Relaxed structures: Fm-3m SrF2(111) on I4/mmm Ba2ZrS4(001)

5 cells of SrF2(111) on 3 of Ba2ZrS4(001), with [1-21] along [1-10]; the film is strained by +3.0% and −0.8% in the plane and −0.9% along its normal. The learned potential PET-MAD placed the film on the substrate, for up to three pairs of terminations. DFT then relaxed up to 6 Å on each side of the interface, with the rest of the substrate held and the rest of the film rigid, and the same atoms of each slab alone.

The interface (18 Ba, 60 F, 36 S, 30 Sr and 9 Zr atoms), relaxed in r2SCAN+rVV10:
153
Lattice="4.9585 4.9585 0 -9.917 4.9585 0 0 0 56" pbc="T T F"
S -4.964 4.953 7.296
S -0.006 4.953 7.296
S 4.952 4.953 7.296
Ba -2.472 2.478 7.731
Ba -7.431 7.436 7.731
Ba -2.472 7.436 7.731
Zr -9.914 4.956 9.834
Zr -4.955 4.956 9.834
Zr 0.003 4.956 9.834
S -4.952 2.476 9.87
S 0.006 2.477 9.87
S -7.437 4.956 9.869
S -2.478 4.956 9.869
S 2.48 4.956 9.869
S -4.952 7.435 9.87
Ba -2.479 2.479 12.106
Ba 2.479 2.479 12.106
Ba -2.479 7.438 12.106
S 0 0 12.449
S -4.958 4.958 12.449
S 0 4.958 12.449
S -2.479 2.479 15.172
S 2.479 2.479 15.172
S -2.479 7.438 15.172
Ba 0 0 15.515
Ba -4.958 4.958 15.515
Ba 0 4.958 15.515
S -4.958 2.479 17.751
Zr -2.479 2.479 17.751
S 0 2.479 17.751
Zr 2.479 2.479 17.751
S -7.438 4.958 17.751
S -2.479 4.958 17.751
S 2.479 4.958 17.751
S -4.958 7.438 17.751
Zr -2.479 7.438 17.751
Ba 0 0 19.987
Ba -4.958 4.958 19.987
Ba 0 4.958 19.987
S -2.479 2.479 20.33
S 2.479 2.479 20.33
S -2.479 7.438 20.33
S 0 0 23.054
S -4.958 4.958 23.054
S 0 4.958 23.054
Ba -2.479 2.479 23.397
Ba 2.479 2.479 23.397
Ba -2.479 7.438 23.397
S -2.476 4.966 25.531
S -4.949 7.441 25.536
S -4.934 2.496 25.581
S -7.42 4.986 25.58
Zr -4.944 4.973 25.575
Zr 0.014 0.018 25.693
Zr 0.017 4.971 25.691
S 0.038 2.491 25.782
S 2.491 4.997 25.786
Ba -2.434 7.48 27.734
Ba -2.586 2.765 27.846
Ba -7.151 7.332 27.851
S -4.945 4.966 28.186
S -0.28 5.12 28.224
S -4.79 9.647 28.227
F -2.198 7.693 30.346
F -2.907 3.468 30.366
F -6.425 7.01 30.356
F 0.902 4.693 31.026
F -0.23 0.866 31.051
Sr -5.453 4.42 31.199
Sr -1.425 5.366 31.28
Sr -4.521 8.462 31.286
Sr -2.478 1.386 31.623
Sr 1.42 2.449 31.626
F -3.828 6.058 32.025
F -7.659 5.059 32.156
F 0.13 7.172 32.158
F -0.915 3.168 32.348
F 3.194 4.014 32.355
F -5.45 4.43 33.813
F -1.529 5.457 33.822
F -4.426 8.356 33.821
F -2.525 1.43 34.001
F 1.462 2.402 34.003
Sr -3.809 6.075 34.635
Sr -7.752 5.054 34.684
Sr 0.127 7.089 34.686
Sr -0.85 3.131 34.755
Sr 3.162 4.077 34.757
F -0.162 0.797 35.519
F -3.137 3.772 35.519
F 0.83 4.763 35.519
F -6.112 6.747 35.519
F -2.145 7.739 35.519
F -0.844 3.093 37.192
F 3.123 4.085 37.192
F -7.786 5.076 37.192
F -3.819 6.068 37.192
F 0.148 7.06 37.192
Sr -0.172 0.789 38.008
Sr -3.147 3.764 38.008
Sr 0.82 4.755 38.008
Sr -6.122 6.739 38.008
Sr -2.156 7.731 38.008
F -2.476 1.458 38.824
F 1.491 2.45 38.824
F -5.451 4.433 38.824
F -1.484 5.425 38.824
F -4.459 8.4 38.824
F -0.183 0.779 40.497
F -3.158 3.754 40.497
F 0.809 4.746 40.497
F -6.133 6.729 40.497
F -2.166 7.721 40.497
Sr -2.486 1.45 41.313
Sr 1.481 2.441 41.313
Sr -5.461 4.425 41.313
Sr -1.494 5.417 41.313
Sr -4.47 8.392 41.313
F -0.823 3.111 42.13
F 3.144 4.102 42.13
F -7.765 5.094 42.13
F -3.798 6.086 42.13
F 0.169 7.077 42.13
F -2.496 1.44 43.802
F 1.47 2.432 43.802
F -5.472 4.415 43.802
F -1.505 5.407 43.802
F -4.48 8.382 43.802
Sr -0.837 3.103 44.621
Sr 3.13 4.094 44.621
Sr -7.779 5.086 44.621
Sr -3.812 6.078 44.621
Sr 0.155 7.069 44.621
F -0.161 0.797 45.444
F -3.136 3.772 45.444
F 0.83 4.764 45.444
F -6.111 6.747 45.444
F -2.145 7.739 45.444
F -0.852 3.08 47.086
F 3.114 4.072 47.086
F -7.794 5.063 47.086
F -3.827 6.055 47.086
F 0.14 7.047 47.086
Sr -0.181 0.775 47.906
Sr -3.156 3.751 47.906
Sr 0.81 4.742 47.906
Sr -6.131 6.726 47.906
Sr -2.165 7.717 47.906
F -2.491 1.438 48.7
F 1.476 2.43 48.7
F -5.466 4.413 48.7
F -1.499 5.405 48.7
F -4.474 8.38 48.7

The strained slab of Fm-3m SrF2(111) alone (60 F and 30 Sr atoms), relaxed in r2SCAN+rVV10:
90
Lattice="4.9585 4.9585 0 -9.917 4.9585 0 0 0 32" pbc="T T F"
F -0.152 0.803 6.958
F -3.128 3.779 6.96
F 0.84 4.772 6.959
F -6.103 6.752 6.961
F -2.137 7.741 6.963
Sr -2.466 1.467 7.754
Sr 1.499 2.458 7.755
Sr -5.443 4.44 7.758
Sr -1.475 5.433 7.755
Sr -4.45 8.406 7.756
F -0.801 3.13 8.577
F 3.165 4.121 8.575
F -7.742 5.111 8.576
F -3.779 6.104 8.576
F 0.192 7.094 8.577
F -2.486 1.447 10.216
F 1.483 2.437 10.217
F -5.462 4.422 10.219
F -1.495 5.416 10.217
F -4.47 8.389 10.216
Sr -0.826 3.109 11.043
Sr 3.143 4.101 11.04
Sr -7.766 5.093 11.042
Sr -3.801 6.084 11.043
Sr 0.167 7.075 11.043
F -0.153 0.805 11.861
F -3.128 3.78 11.861
F 0.839 4.771 11.861
F -6.103 6.755 11.861
F -2.136 7.747 11.861
F -0.834 3.101 13.534
F 3.132 4.093 13.534
F -7.776 5.084 13.534
F -3.809 6.076 13.534
F 0.157 7.068 13.534
Sr -0.163 0.797 14.35
Sr -3.138 3.772 14.35
Sr 0.829 4.763 14.35
Sr -6.113 6.747 14.35
Sr -2.146 7.739 14.35
F -2.466 1.466 15.166
F 1.5 2.458 15.166
F -5.442 4.441 15.166
F -1.475 5.433 15.166
F -4.45 8.408 15.166
F -0.173 0.787 16.839
F -3.148 3.762 16.839
F 0.818 4.754 16.839
F -6.123 6.737 16.839
F -2.157 7.729 16.839
Sr -2.477 1.458 17.655
Sr 1.49 2.449 17.655
Sr -5.452 4.433 17.655
Sr -1.485 5.425 17.655
Sr -4.46 8.4 17.655
F -0.814 3.119 18.471
F 3.153 4.11 18.471
F -7.756 5.102 18.471
F -3.789 6.094 18.471
F 0.178 7.085 18.471
F -2.487 1.448 20.144
F 1.48 2.44 20.144
F -5.462 4.423 20.144
F -1.496 5.415 20.144
F -4.471 8.39 20.144
Sr -0.827 3.111 20.963
Sr 3.139 4.102 20.963
Sr -7.769 5.094 20.963
Sr -3.803 6.086 20.963
Sr 0.164 7.077 20.963
F -0.152 0.805 21.785
F -3.127 3.78 21.785
F 0.84 4.772 21.785
F -6.102 6.755 21.785
F -2.135 7.747 21.785
F -0.843 3.088 23.428
F 3.124 4.08 23.428
F -7.785 5.071 23.428
F -3.818 6.063 23.428
F 0.149 7.055 23.428
Sr -0.172 0.783 24.248
Sr -3.147 3.759 24.248
Sr 0.82 4.75 24.248
Sr -6.122 6.734 24.248
Sr -2.155 7.725 24.248
F -2.482 1.446 25.042
F 1.485 2.438 25.042
F -5.457 4.421 25.042
F -1.49 5.413 25.042
F -4.465 8.388 25.042
